Relaxed surfaces of Sc2CO (I41/amd)

Miller indices refer to the conventional cell with roughly a = 4.5 Å, c = 9.2 Å. A slab's termination, or an adsorbate's site, needn't be the most stable one. Unless it was free, the lattice is the bulk crystal's, which may come from another functional.

A (001) slab (6 C, 6 O and 12 Sc atoms), relaxed in r2SCAN:
24
Lattice="4.5498 0 0 0 4.5498 0 0 0 26.4766" pbc="T T F"
C 2.275 3.412 7.526
O 0 1.137 7.58
Sc 2.275 1.137 7.568
Sc 0 3.412 7.552
O 0 3.412 9.733
Sc 0 1.137 9.834
C 2.275 1.137 9.801
Sc 2.275 3.412 9.752
Sc 2.275 1.137 12.035
C 0 1.137 12.093
Sc 0 3.412 12.147
O 2.275 3.412 12.08
Sc 0 1.137 14.33
O 2.275 1.137 14.396
C 0 3.412 14.384
Sc 2.275 3.412 14.442
Sc 0 3.412 16.642
O 0 1.137 16.744
Sc 2.275 1.137 16.725
C 2.275 3.412 16.676
Sc 0 1.137 18.925
O 0 3.412 18.897
Sc 2.275 3.412 18.909
C 2.275 1.137 18.951

A (100) slab (10 C, 10 O and 20 Sc atoms), relaxed in r2SCAN:
40
Lattice="4.5498 0 0 0 9.1901 0 0 0 23.9996" pbc="T T F"
Sc 1.137 1.103 7.474
C 3.412 1.187 7.489
Sc 3.412 3.398 7.544
O 1.137 3.5 7.517
O 3.412 5.69 7.517
Sc 1.137 5.792 7.544
C 1.137 8.003 7.489
Sc 3.412 8.087 7.474
O 1.137 1.139 9.715
Sc 3.412 1.18 9.711
C 3.412 3.443 9.721
Sc 1.137 3.485 9.735
C 1.137 5.747 9.721
Sc 3.412 5.705 9.735
Sc 1.137 8.01 9.711
O 3.412 8.052 9.715
Sc 1.137 1.098 12
C 3.412 1.147 12
O 1.137 3.442 12
Sc 3.412 3.383 12
O 3.412 5.748 12
Sc 1.137 5.808 12
C 1.137 8.043 12
Sc 3.412 8.092 12
O 1.137 1.139 14.285
Sc 3.412 1.18 14.289
C 3.412 3.443 14.279
Sc 1.137 3.485 14.265
C 1.137 5.747 14.279
Sc 3.412 5.705 14.265
Sc 1.137 8.01 14.289
O 3.412 8.052 14.285
Sc 1.137 1.103 16.526
C 3.412 1.187 16.511
Sc 3.412 3.398 16.456
O 1.137 3.5 16.483
O 3.412 5.69 16.483
Sc 1.137 5.792 16.456
C 1.137 8.003 16.511
Sc 3.412 8.087 16.526

A (101) slab (6 C, 6 O and 12 Sc atoms), relaxed in r2SCAN:
24
Lattice="4.5498 0 0 -2.2749 5.1273 0 0 0 26.1131" pbc="T T F"
Sc 1.137 0.171 7.578
O 3.412 0.185 7.587
C 1.137 2.019 8.527
Sc 3.412 2.014 8.589
Sc 1.137 4.066 9.333
C -1.137 4.153 9.419
Sc 1.137 1.044 10.527
O 3.412 1.108 10.547
O 1.137 3.128 11.529
Sc -1.137 3.186 11.543
C 1.137 0.054 12.545
Sc 3.412 0.093 12.555
Sc 1.137 2.087 13.558
C 3.412 2.126 13.568
Sc -1.137 4.121 14.571
O 1.137 4.18 14.584
O 1.137 1.072 15.566
Sc 3.412 1.136 15.586
C -1.137 3.155 16.694
Sc 1.137 3.241 16.78
Sc 1.137 0.166 17.524
C 3.412 0.161 17.586
O 1.137 1.995 18.526
Sc 3.412 2.009 18.536

A (100) slab (8 C, 8 O and 16 Sc atoms), relaxed in RPBE:
32
Lattice="4.5978 0 0 0 9.322 0 0 0 21.7968" pbc="T T F"
Sc 1.149 1.105 7.487
C 3.448 1.197 7.494
Sc 3.448 3.434 7.547
O 1.149 3.548 7.499
O 3.448 5.774 7.499
Sc 1.149 5.888 7.547
C 1.149 8.125 7.494
Sc 3.448 8.217 7.487
Sc 3.448 1.214 9.737
Sc 1.149 3.548 9.749
C 3.448 3.493 9.734
C 1.149 5.829 9.734
Sc 3.448 5.774 9.749
Sc 1.149 8.108 9.737
O 1.149 1.155 9.751
O 3.448 8.167 9.751
Sc 1.149 1.113 12.047
O 1.149 3.506 12.046
O 3.448 5.816 12.046
Sc 3.448 8.209 12.047
C 3.448 1.168 12.063
Sc 3.448 3.447 12.06
Sc 1.149 5.875 12.06
C 1.149 8.154 12.063
Sc 3.448 1.227 14.249
Sc 1.149 8.095 14.249
O 1.149 1.113 14.297
C 3.448 3.464 14.303
Sc 1.149 3.556 14.31
Sc 3.448 5.766 14.31
C 1.149 5.858 14.303
O 3.448 8.209 14.297

A (100) slab with N added as an adsorbate (16 C, 1 N, 16 O and 32 Sc atoms), relaxed in RPBE with the first 32 atoms held:
65
Lattice="9.1957 0 0 0 9.322 0 0 0 21.7968" pbc="T T F"
Sc 1.149 1.105 6.237
Sc 5.747 1.105 6.237
C 3.448 1.197 6.244
C 8.046 1.197 6.244
O 1.149 3.548 6.249
O 5.747 3.548 6.249
O 3.448 5.774 6.249
O 8.046 5.774 6.249
C 1.149 8.125 6.244
C 5.747 8.125 6.244
Sc 3.448 8.217 6.237
Sc 8.046 8.217 6.237
Sc 3.448 3.434 6.297
Sc 8.046 3.434 6.297
Sc 1.149 5.888 6.297
Sc 5.747 5.888 6.297
O 1.149 1.155 8.501
Sc 3.448 1.214 8.487
O 5.747 1.155 8.501
Sc 8.046 1.214 8.487
Sc 1.149 3.548 8.499
C 3.448 3.493 8.484
Sc 5.747 3.548 8.499
C 8.046 3.493 8.484
C 1.149 5.829 8.484
Sc 3.448 5.774 8.499
C 5.747 5.829 8.484
Sc 8.046 5.774 8.499
Sc 1.149 8.108 8.487
Sc 5.747 8.108 8.487
O 3.448 8.167 8.501
O 8.046 8.167 8.501
Sc 1.15 1.117 10.791
Sc 5.746 1.109 10.809
C 3.455 1.17 10.83
C 8.056 1.168 10.813
Sc 3.444 3.435 10.801
Sc 8.023 3.444 10.795
O 1.145 3.511 10.82
O 5.744 3.503 10.81
O 3.448 5.835 10.813
O 8.049 5.816 10.802
Sc 1.149 5.873 10.794
Sc 5.748 5.869 10.8
C 1.149 8.15 10.814
C 5.754 8.145 10.807
Sc 3.45 8.218 10.756
Sc 8.049 8.206 10.756
O 5.813 1.034 13.019
Sc 3.4 1.077 13.044
Sc 8.034 1.208 12.989
Sc 1.047 3.551 13.044
Sc 8.048 5.789 13.046
Sc 3.467 5.925 13.018
Sc 1.105 8.09 12.985
Sc 5.804 8.108 12.982
O 8.067 8.169 13.04
O 1.149 1.071 13.078
C 3.425 3.46 13.065
C 8.054 3.462 13.069
Sc 5.81 3.598 13.119
C 1.18 5.828 13.076
C 5.757 5.869 13.076
O 3.45 8.181 13.06
N 3.874 2.954 14.164

A (100) slab with N added as an adsorbate (16 C, 1 N, 16 O and 32 Sc atoms), relaxed in RPBE with the first 32 atoms held:
65
Lattice="9.1957 0 0 0 9.322 0 0 0 21.7968" pbc="T T F"
Sc 1.149 1.105 6.237
Sc 5.747 1.105 6.237
C 3.448 1.197 6.244
C 8.046 1.197 6.244
O 1.149 3.548 6.249
O 5.747 3.548 6.249
O 3.448 5.774 6.249
O 8.046 5.774 6.249
C 1.149 8.125 6.244
C 5.747 8.125 6.244
Sc 3.448 8.217 6.237
Sc 8.046 8.217 6.237
Sc 3.448 3.434 6.297
Sc 8.046 3.434 6.297
Sc 1.149 5.888 6.297
Sc 5.747 5.888 6.297
O 1.149 1.155 8.501
Sc 3.448 1.214 8.487
O 5.747 1.155 8.501
Sc 8.046 1.214 8.487
Sc 1.149 3.548 8.499
C 3.448 3.493 8.484
Sc 5.747 3.548 8.499
C 8.046 3.493 8.484
C 1.149 5.829 8.484
Sc 3.448 5.774 8.499
C 5.747 5.829 8.484
Sc 8.046 5.774 8.499
Sc 1.149 8.108 8.487
Sc 5.747 8.108 8.487
O 3.448 8.167 8.501
O 8.046 8.167 8.501
Sc 1.154 1.118 10.8
Sc 5.743 1.118 10.8
C 3.448 1.163 10.821
C 8.046 1.169 10.817
Sc 3.448 3.445 10.795
Sc 8.046 3.445 10.796
O 1.14 3.51 10.812
O 5.756 3.51 10.812
O 3.448 5.834 10.811
O 8.046 5.815 10.806
Sc 1.149 5.868 10.801
Sc 5.747 5.868 10.801
C 1.145 8.149 10.815
C 5.752 8.149 10.815
Sc 3.448 8.217 10.758
Sc 8.046 8.208 10.759
Sc 3.448 1.087 13.032
Sc 8.046 1.206 12.99
C 3.448 3.459 13.008
Sc 3.448 5.925 13.028
Sc 1.101 8.098 12.986
Sc 5.796 8.098 12.986
O 8.046 8.18 13.044
O 1.134 1.075 13.054
O 5.763 1.075 13.054
C 8.046 3.464 13.075
Sc 1.074 3.559 13.087
Sc 5.823 3.559 13.087
C 1.159 5.845 13.081
C 5.737 5.845 13.081
Sc 8.046 5.783 13.051
O 3.448 8.182 13.063
N 3.448 3.057 14.225

A (001) slab (4 C, 4 O and 8 Sc atoms), relaxed in RPBE:
16
Lattice="4.5978 0 0 0 4.5978 0 0 0 22.0026" pbc="T T F"
C 2.299 3.448 7.54
O 0 1.149 7.563
Sc 2.299 1.149 7.591
Sc 0 3.448 7.568
C 2.299 1.149 9.846
O 0 3.448 9.764
Sc 2.299 3.448 9.765
Sc 0 1.149 9.895
Sc 2.299 1.149 12.107
C 0 1.149 12.157
Sc 0 3.448 12.238
O 2.299 3.448 12.238
Sc 0 1.149 14.412
O 2.299 1.149 14.44
Sc 2.299 3.448 14.435
C 0 3.448 14.462

A (001) slab with N added as an adsorbate (8 C, 1 N, 8 O and 16 Sc atoms), relaxed in RPBE with the first 16 atoms held:
33
Lattice="4.5978 4.5978 0 -4.5978 4.5978 0 0 0 22.0026" pbc="T T F"
O 0 1.149 6.313
C -2.299 3.448 6.29
Sc 0 3.448 6.318
C 2.299 3.448 6.29
Sc -2.299 5.747 6.341
O 0 5.747 6.313
Sc 2.299 5.747 6.341
Sc 0 8.046 6.318
Sc -2.299 3.448 8.515
O 0 3.448 8.514
Sc 2.299 3.448 8.515
O 0 8.046 8.514
Sc 0 1.149 8.645
C -2.299 5.747 8.596
Sc 0 5.747 8.645
C 2.299 5.747 8.596
C 0 1.144 10.927
O -2.324 3.449 10.948
Sc 0 3.449 10.912
O 2.324 3.449 10.948
Sc -2.299 5.748 10.859
Sc 2.299 5.748 10.859
C 0 5.753 10.927
Sc 0 8.046 10.959
C 0 3.449 13.034
Sc 0 1.084 13.167
Sc -2.331 3.449 13.2
Sc 2.331 3.449 13.2
O -2.299 5.747 13.198
O 2.299 5.747 13.198
Sc 0 5.814 13.166
C 0 8.046 13.239
N 0 3.447 14.33
